Relaxed structures: amorphous As7Ge7S43Te43

A learned potential made each cell by melting and quenching, and DFT then relaxed it at 0 K.

A cell of the glass, with its volume free (As6Ge7S42Te42), relaxed in r2SCAN+rVV10:
97
Lattice="14.406 0 0 0 14.406 0 0 0 14.406" pbc="T T T"
S 2.19 11.215 0.141
Ge 5.796 10.154 0.319
Te 11.304 3.539 0.949
Te 5.291 14.33 1.008
S 7.812 9.936 1.169
Te 1.112 2.694 1.276
As 0.644 8.299 1.378
S 12.999 9.236 1.491
Te 5.611 2.646 1.783
S 0.311 6.101 1.981
S 4.783 10.696 2.235
Te 6.469 6.106 2.336
S 9.416 4.139 2.411
Te 12.28 1.335 2.507
S 10.477 11.481 2.577
S 13.942 12.585 2.703
Te 4.028 6.961 2.995
As 6.846 10.429 3.195
Ge 13.785 10.412 3.239
Te 2.512 1.268 3.285
Te 7.99 2.337 3.274
Te 12.752 5.741 3.293
S 1.338 9.374 3.328
S 7.212 12.691 3.353
S 9.458 8.197 3.542
Te 1.846 12.828 3.594
As 9.348 12.793 4.092
Ge 10.587 9.994 4.251
Te 3.021 4.888 4.529
Te 0.191 2.46 4.931
Te 10.883 1.424 4.952
Te 9.765 6.323 5.086
S 12.63 9.971 5.104
S 14.155 6.678 5.184
Te 4.159 13.998 5.615
S 9.329 11.167 5.686
Te 5.462 4.484 5.903
Te 12.166 3.5 6.27
S 13.599 13.371 6.324
Te 0.983 11.694 6.351
Te 4.879 8.205 6.524
Te 6.346 1.425 6.575
S 13.096 7.368 6.736
S 2.532 8.701 6.727
S 1.793 2.587 6.828
S 5.883 10.328 6.887
Te 8.615 3.349 7.104
S 9.769 7.441 7.252
Te 2.355 0.345 7.541
Te 7.636 13.582 7.658
S 13.041 5.866 8.163
S 8.005 6.997 8.166
Te 1.091 5.407 8.376
Te 10.332 0.6 8.517
Te 4.503 5.197 8.473
S 14.243 10.878 8.539
Ge 13.271 12.843 8.48
Te 12.95 1.858 8.883
Te 1.716 8.033 8.943
S 11.115 12.74 9.017
Ge 6.509 10.495 9.062
S 8.749 10.47 9.07
Te 8.355 4.874 9.349
Te 5.718 12.94 9.616
Te 3.988 2.889 9.851
S 14.122 14.328 9.96
S 5.772 8.812 10.328
S 11.548 9.16 10.281
S 7.591 2.076 10.806
As 9.307 9.197 10.878
S 2.783 10.682 11.116
Te 11.313 3.74 11.24
Te 14.368 6.483 11.308
As 5.72 2.885 11.855
Te 2.654 6.353 12.004
Ge 4.695 9.903 11.961
Te 7.555 0.082 12.13
S 14.056 11.066 12.143
S 6.166 5.085 12.156
Ge 12.451 9.488 12.306
S 9.496 10.954 12.302
Te 11.613 13.811 12.383
Te 13.593 3.404 12.715
As 1.447 9.888 12.807
Te 10.067 5.7 12.963
S 5.872 11.523 12.95
S 13.236 7.592 13.218
Te 3.59 0.002 13.263
S 4.654 8.497 13.714
S 10.707 10.019 13.66
Te 13.539 0.759 13.788
Te 7.719 4.638 13.988
S 8.842 0.895 14.06
S 2.898 3.332 14.067
S 2.913 5.398 14.206
S 1.693 13.15 14.155
S 10.084 13.699 14.27

A cell of the glass, with its volume free (As8Ge7S43Te43), relaxed in r2SCAN+rVV10:
101
Lattice="14.612 0 0 0 14.612 0 0 0 14.612" pbc="T T T"
Ge 1.758 11.102 0.431
S 7.98 1.217 0.697
S 3.24 9.526 0.741
Te 1.895 2.169 0.758
Te 10.962 8.02 0.8
S 2.744 13.079 0.878
Ge 6.05 0.21 1.167
Te 8.658 12.159 1.407
As 13.62 12.667 1.537
Te 2.912 6.616 1.611
S 6.332 12.654 1.724
Te 13.083 6.441 1.793
Te 6.563 8.878 1.816
S 0.12 10.745 1.911
Te 12.862 2.118 1.98
Te 8.967 0.727 2.878
Te 0.938 3.561 2.91
S 11.868 12.019 2.865
S 5.01 1.011 3.005
S 8.207 7.56 3.001
S 3.083 4.803 3.154
As 7.148 5.551 3.217
S 14.561 13.965 3.175
Te 10.597 3.583 3.281
Te 2.576 8.8 3.333
S 12.118 5.533 3.78
Te 6.817 2.335 4.069
Ge 12.953 13.1 4.491
S 8.706 4.784 4.684
S 5.678 6.326 4.797
S 11.759 0.274 5.186
S 2.786 13.006 5.182
S 0.11 6.285 5.413
S 7.687 9.545 5.427
S 6.737 12.906 5.456
Te 4.748 4.225 5.569
Te 9.107 13.23 5.604
As 2.304 0.506 5.842
Te 2.201 7.507 5.893
Te 0.583 9.984 6.006
S 4.679 10.275 6.213
S 13.218 2.993 6.344
Te 9.853 9.091 6.363
S 13.412 12.134 6.38
S 4.378 1.143 6.599
Te 13.536 0.593 6.841
As 6.732 11.062 6.795
Te 9.646 2.672 7.011
Ge 3.395 11.928 7.035
S 13.71 6.247 7.176
Te 9.465 6.579 7.379
S 7.37 1.753 7.484
S 1.863 3.891 7.673
Ge 14.283 4.169 7.93
S 1.627 0.151 7.979
S 1.652 10.841 7.959
Te 5.823 4.34 8.142
Te 9.107 12.663 8.459
As 3.798 0.535 8.705
S 4.313 6.152 8.686
S 4.464 12.956 8.724
S 10.681 2 9
Te 11.278 14.166 9.304
As 2.404 5.212 9.497
Te 12.629 9.327 9.554
Te 7.217 1.068 9.795
S 9.499 6.916 9.796
Te 4.738 9.58 9.8
S 7.13 9.29 9.873
As 7.293 7.054 10.239
S 14.405 12.787 10.27
Te 13.627 3.985 10.427
Te 14.047 1.121 10.523
Te 0.416 8.563 10.489
S 3.284 3.556 10.764
Te 12.252 11.586 11.215
Te 7.232 3.441 11.368
As 1.597 11.961 11.379
S 8.592 12.3 11.429
Te 9.979 3.374 11.798
S 9.833 10.837 12.05
S 2.354 14.048 11.991
Te 9.387 0.09 12.055
S 2.629 6.791 12.355
Te 4.276 9.736 12.488
Ge 2.98 4.664 12.71
Te 7.908 6.646 12.844
Te 14.439 7.082 12.843
Te 11.601 7.477 12.791
S 5.325 11.915 12.901
Te 13.525 0.931 13.24
S 0.45 11.258 13.239
Ge 3.815 13.405 13.542
S 1.129 3.582 13.576
S 4.978 0.664 13.851
Te 11.303 13.924 13.875
S 4.69 4.199 14.041
Te 8.25 9.847 14.38
Te 12.573 3.964 14.5
Te 9.829 3.93 14.593
Te 5.632 6.468 14.582

A cell of the glass, with its volume free (As6Ge7S42Te42), relaxed in r2SCAN+rVV10:
97
Lattice="14.4457 0 0 0 14.4457 0 0 0 14.4457" pbc="T T T"
Te 13.69 1.595 0.219
S 13.963 7.719 0.269
S 7.22 7.695 0.426
Te 8.753 12.919 0.394
S 5.149 13.788 0.624
Te 3.313 7.786 0.737
Ge 7.569 3.431 0.762
Te 9.586 10.323 0.774
S 5.593 4.437 1.014
S 10.618 14.295 1.137
S 2.515 1.738 1.638
Te 10.911 6.825 1.579
Te 0.406 14.005 1.742
Te 12.806 12.039 1.82
S 13.115 7.869 2.125
Ge 4.114 0.42 2.306
S 8.56 2.879 2.679
Te 11.987 3.298 2.877
Te 0.565 10.762 2.883
As 7.545 0.864 2.977
Te 14.347 4.769 3.011
Te 7.011 10.94 3.17
S 5.511 1.767 3.452
Te 3.511 8.831 3.501
S 9.247 10.788 3.637
S 3.559 13.082 3.555
Te 2.941 5.884 3.856
Te 9.932 6.945 4.053
Te 1.753 3.02 4.192
Te 6.063 8.673 4.547
S 8.657 0.809 4.968
Te 10.887 4.446 5.131
S 6.494 12.737 5.057
Te 13.679 9.935 5.197
Te 2.464 14.175 5.422
Te 13.257 1.484 5.716
S 8.265 13.306 5.696
Te 7.193 4.414 5.92
Te 11.752 13.608 6.001
Te 1.678 6.524 6.259
S 4.453 0.398 6.631
Te 10.416 10.238 6.831
Te 1.113 3.597 6.99
S 8.356 9.078 7.023
Te 14.023 12.027 6.976
S 4.154 11.14 7.247
Te 4.86 4.187 7.339
S 0.439 1.179 7.512
Te 4.058 6.807 7.726
S 8.619 4.889 7.803
Te 12.217 8.283 7.752
Te 1.984 10.169 7.753
S 7.359 1.443 8.05
Ge 4.315 13.193 8.138
S 10.922 2.164 8.493
As 10.584 14.27 8.517
Ge 8.858 2.905 8.822
S 9.976 11.54 8.888
Te 12.908 4.809 9.084
S 14.335 6.637 9.072
S 6.235 12.779 9.246
Te 9.102 7.941 9.294
S 2.593 13.741 9.452
S 12.439 13.957 9.75
Ge 6.831 0.367 9.93
Te 6.772 8.641 10.537
Te 1.355 10.445 10.468
Te 3.308 5.158 10.634
Te 11.826 11.726 10.663
Te 14.035 2.901 10.816
S 8.272 3.622 10.883
S 5.164 1.387 11.002
Te 12.834 8.446 11.156
S 8.658 14.421 11.192
Ge 3.762 14.099 11.317
S 3.144 9.12 11.403
Te 10.927 6.574 11.454
Te 7.757 10.828 11.983
S 4.632 12.254 12.205
Ge 8.81 1.949 12.261
Te 2.164 7.107 12.332
S 2.687 3.521 12.492
S 13.67 12.48 12.533
S 13.812 4.368 12.684
S 9.792 9.831 12.752
S 2.346 0.076 12.962
S 10.826 2.378 13.061
As 7.383 6.245 13.14
S 0.268 10.861 13.183
S 5.515 4.96 13.484
As 11.65 0.305 13.59
S 1.346 4.434 13.627
As 12.95 9.471 13.7
S 7.273 1.676 13.862
Te 5.475 9.159 14.118
As 3.348 12.792 14.064
S 8.9 4.948 14.247

A cell of the glass, with its volume free (As8Ge7S44Te44), relaxed in r2SCAN+rVV10:
103
Lattice="14.653 0 0 0 14.653 0 0 0 14.653" pbc="T T T"
S 6.304 4.809 0.038
S 12.138 2.908 0.265
Te 0.074 0.246 0.508
Te 11.666 8.705 0.464
As 9.124 2.265 1.141
Te 7.807 6.38 1.109
Te 14.071 10.793 1.146
Te 11.601 6.049 1.191
S 10.185 0.221 1.381
S 3.621 2.703 1.442
Ge 5.749 3.371 1.68
Te 1.597 12.813 1.727
S 7.013 1.516 1.78
S 0.515 3.884 1.974
S 3.097 6.106 1.983
Te 9.156 10.109 2.101
Te 7.142 12.238 2.135
S 6.128 7.853 2.234
As 2.581 4.098 2.925
Te 0.533 8.945 2.935
Te 3.217 10.231 2.944
Ge 4.887 6.381 3.286
S 10.068 14.218 3.288
S 13.219 0.999 3.408
S 12.676 7.686 3.523
S 5.984 4.436 3.65
Ge 14.136 3.028 3.771
S 6.41 12.371 4.387
S 12.407 4.199 4.544
S 9.767 10.737 4.464
As 11.22 1.11 4.565
S 9.141 7.059 4.585
S 14.351 10.563 4.713
Te 4.512 0.907 4.809
Ge 13.268 6.227 5.013
S 0.85 6.154 5.101
S 1.183 2.618 5.18
S 3.967 6.932 5.254
S 3.133 10.529 5.312
Ge 8.668 9.081 5.415
S 6.474 9.481 5.515
Te 1.831 12.597 5.735
Te 7.41 14.156 5.718
Te 0.129 0.77 6.429
Te 11.624 13.918 6.359
Te 5.341 3 6.533
Ge 5.653 7.654 6.5
S 14.588 9.658 6.512
As 9.176 6.391 6.762
Te 3.943 13.864 6.931
Te 12.265 9.063 6.974
S 6.926 5.908 7.069
S 12.447 6.653 7.098
Te 1.163 5.048 7.227
Te 8.858 2.606 7.346
S 9.239 8.55 7.538
Te 8.805 12.477 7.457
Te 11.4 3.177 8.232
S 4.657 8.577 8.29
Te 1.88 1.146 8.525
S 1.113 7.081 8.548
As 12.316 0.707 8.628
S 13.43 12.539 8.863
Te 5.143 1.92 9.028
Te 6.878 11.284 9.031
Ge 3.202 7.194 9.306
Te 7.746 1.02 9.423
S 3.902 5.067 9.524
Te 11.699 10.928 9.612
S 0.493 2.757 9.834
S 10.586 0.327 10.017
S 9.672 6.332 10.023
S 1.179 10.652 9.997
As 7.487 6.544 10.193
As 0.359 12.744 10.49
S 3.804 13.219 10.561
Te 3.459 10.529 10.826
Te 13.035 7.983 11.077
Te 6.143 13.047 11.052
S 7.099 4.576 11.226
Te 10.227 8.518 11.246
Te 13.345 5.305 11.338
S 3.016 8.08 11.322
Te 13.935 1.293 11.392
Te 10.343 12.849 11.352
Te 4.814 5.112 11.784
Te 6.988 8.604 11.922
Te 3.077 2.439 12.152
S 13.97 11.912 12.39
Te 1.773 0.028 12.89
S 10.333 10.678 13
As 10.998 3.102 13.089
Te 5.421 1.436 13.196
S 3.143 10.858 13.333
Te 12.542 13.637 13.297
S 14.437 4.973 13.527
S 1.602 5.855 13.463
S 9.066 1.843 13.59
Te 10.011 5.581 13.594
Te 8.1 10.433 13.791
Te 0.825 8.109 14.32
S 3.087 9.116 14.335
Te 4.058 14.006 14.65

A cell of the glass, with its volume free (As6Ge7S42Te42), relaxed in r2SCAN+rVV10:
97
Lattice="14.3843 0 0 0 14.3843 0 0 0 14.3843" pbc="T T T"
Te 3.07 5.598 0.134
Te 0.242 5.039 0.152
Te 6.633 6.641 0.411
Te 6.835 0.195 0.48
Te 4.114 3.106 0.485
Te 9.952 8.021 0.466
S 14.287 1.076 0.582
Te 10.863 2.022 0.799
S 4.351 11.91 1.046
Te 12.726 11.647 1.125
Te 5.621 9.05 1.209
Te 0.293 3.029 1.932
Te 8.437 3.579 1.909
Te 1.598 9.668 2.011
As 4.28 13.819 2.432
S 6.766 5.588 2.554
Te 8.314 10.176 2.554
Te 9.903 14.017 2.718
Te 10.844 6.239 2.818
S 6.503 13.885 2.785
Te 4.487 3.942 3.485
Te 12.699 8.207 3.5
Te 10.57 11.414 3.624
Te 1.616 7.527 3.713
S 11.765 0.738 3.798
S 3.7 12.414 4.154
S 2.009 1.333 4.277
S 11.913 4.271 4.326
Te 4.402 7.706 4.267
Te 7.659 2.38 4.375
S 4.049 1.747 4.475
S 6.751 10.557 4.636
S 0.223 12.707 5.023
Ge 2.21 13.693 5.186
S 11.223 1.031 5.735
Te 8.537 4.435 5.932
Te 4.839 5.593 5.926
S 7.933 13.35 5.94
Ge 12.474 8.479 6.108
S 7.811 11.253 6.164
Ge 12.416 4.942 6.329
S 0.28 5.17 6.365
S 11.465 13.545 6.559
Ge 13.688 13.568 6.879
S 11.304 6.794 6.972
S 0.111 8.904 7.033
S 11.463 10.289 7.05
S 14.21 1.314 7.224
S 3.077 13.866 7.242
Te 3.703 9.545 7.349
S 5.988 1.745 7.405
S 2.782 3.177 7.725
Ge 7.226 14.323 7.839
S 11.571 3.528 7.871
Ge 1.886 1.161 8.091
Te 7.086 3.761 8.32
Ge 13.355 10.395 8.251
As 0.837 4.241 8.394
Te 5.347 7.655 8.614
S 14.218 12.408 8.681
S 9.068 0.576 8.977
S 1.62 6.324 9.038
S 7.998 6.554 9.036
S 5.956 12.918 9.053
S 3.179 10.981 9.325
Te 10.003 12.808 9.368
Te 12.312 4.551 9.939
As 12.096 8 10.209
Te 6.397 9.859 10.163
S 1.806 0.67 10.29
S 13.115 9.988 10.426
S 10.083 8.96 10.633
S 2.206 9.962 10.73
As 5.481 0.023 10.756
Te 4.808 3.541 10.852
S 1.956 6.287 11.034
As 8.842 7.086 11.021
S 13.168 2.701 11.234
Te 1.218 2.769 11.329
Te 9.226 3.513 11.381
Te 4.394 6.341 11.505
Te 8.281 12.08 11.522
S 7.161 8.392 11.913
S 7.506 14.341 11.862
S 12.71 7.045 12.152
S 4.323 13.163 12.234
Te 3.849 9.325 12.596
Te 6.757 3.293 12.808
Te 11.023 0.291 12.951
S 14.021 11.971 13.372
Te 10.355 4.487 13.688
As 5.831 12.316 13.827
Te 1.413 8.562 13.851
Te 12.434 8.837 13.889
Te 1.99 0.259 13.972
Te 10.467 12.215 13.959
S 1.487 12.25 14.132

A cell of the glass, with its volume free (As8Ge7S44Te44), relaxed in r2SCAN+rVV10:
103
Lattice="14.6782 0 0 0 14.6782 0 0 0 14.6782" pbc="T T T"
Te 11.25 9.088 0.083
Te 13.654 14.308 0.244
Te 3.059 0.47 0.286
Te 13.619 7.142 0.431
S 8.847 5.193 0.531
Te 9.316 12.685 0.649
S 10.819 2.582 0.654
Te 2.038 9.452 0.777
S 13.136 12.004 0.81
S 6.606 7.912 0.867
Te 6.028 13.836 1.024
S 9.392 1.304 1.343
Te 5.248 2.552 1.31
Te 1.199 4.046 1.94
Te 5.069 6.349 1.995
Te 0.686 11.613 2.146
Te 10.347 8.457 2.642
Te 11.628 5.966 2.737
Te 6.3 11.305 2.745
S 8.735 11.647 2.769
Te 0.683 7.066 2.875
Te 1.962 0.221 2.96
Te 7.889 2.371 3.078
Te 13.242 2.787 3.144
As 11.996 11.432 3.356
S 2.924 10.923 3.485
Te 3.985 3.599 3.592
S 14.027 10.463 3.839
S 12.294 13.666 3.852
Te 7.214 6.082 4.007
S 13.424 6.576 4.253
S 3.946 14.43 4.267
S 9.685 3.457 4.453
Te 0.433 2.351 5.115
Ge 3.241 12.434 5.063
Te 11.438 2.098 5.269
Te 6.185 3.816 5.315
S 9.095 14.398 5.532
S 11.172 11.092 5.584
Te 1.926 7.42 5.715
S 7.629 13.004 5.735
Ge 11.109 13.311 5.715
Te 8.327 9.546 5.767
Te 6.303 7.791 6.003
Te 10.638 7.868 6.249
S 4.759 11.238 6.211
S 1.308 12.774 6.15
Te 13.916 3.998 7.029
Te 9.732 5.567 7.188
Te 1.6 5.304 7.524
S 12.121 14.145 7.558
S 7.399 12.856 7.821
S 4.149 14.213 7.801
As 5.24 12.269 8.188
As 2.088 13.302 8.229
S 0.924 0.581 8.288
Te 4.508 3.084 8.413
Te 1.777 9.244 8.457
S 10.216 11.186 8.55
S 4.112 8.951 8.866
Te 6.646 1.443 9.022
S 13.953 11.618 8.957
Ge 11.881 12.535 9.101
Te 10.752 2.564 9.24
As 4.188 6.702 9.173
S 10.361 5.977 9.643
S 6.357 6.476 9.721
S 7.567 9.741 9.698
S 10.693 7.922 9.888
As 12.993 8.146 9.862
Te 8.304 3.483 10.001
S 1.232 1.049 10.243
Te 2.578 3.14 10.377
S 14.041 4.858 10.674
As 9.348 10.826 10.68
S 1.574 10.035 10.894
S 7.924 12.585 11.031
S 2.976 6.309 11.096
Ge 6.932 8.147 11.1
As 14.392 11.204 11.146
S 11.839 1.8 11.279
S 11.616 13.041 11.27
S 13.747 6.72 11.485
S 12.726 9.632 11.503
Te 9.491 14.233 11.876
Te 4.436 0.454 12.044
Te 4.109 12.388 12.041
Ge 12.82 3.623 12.127
S 5.192 8.79 12.346
S 8.613 7.475 12.423
Ge 4.356 6.748 12.79
S 5.918 5.159 13.041
S 11.426 5.072 13.129
Te 6.833 0.868 13.375
S 14.305 2.606 13.48
Te 1.263 13.339 13.605
As 9.698 3.715 13.698
Te 1.292 4.376 13.913
S 0.368 8.825 13.917
Te 8.8 10.378 13.966
Ge 7.428 6.466 14.052
Te 5.491 11.407 14.533
S 3.181 6.735 14.651
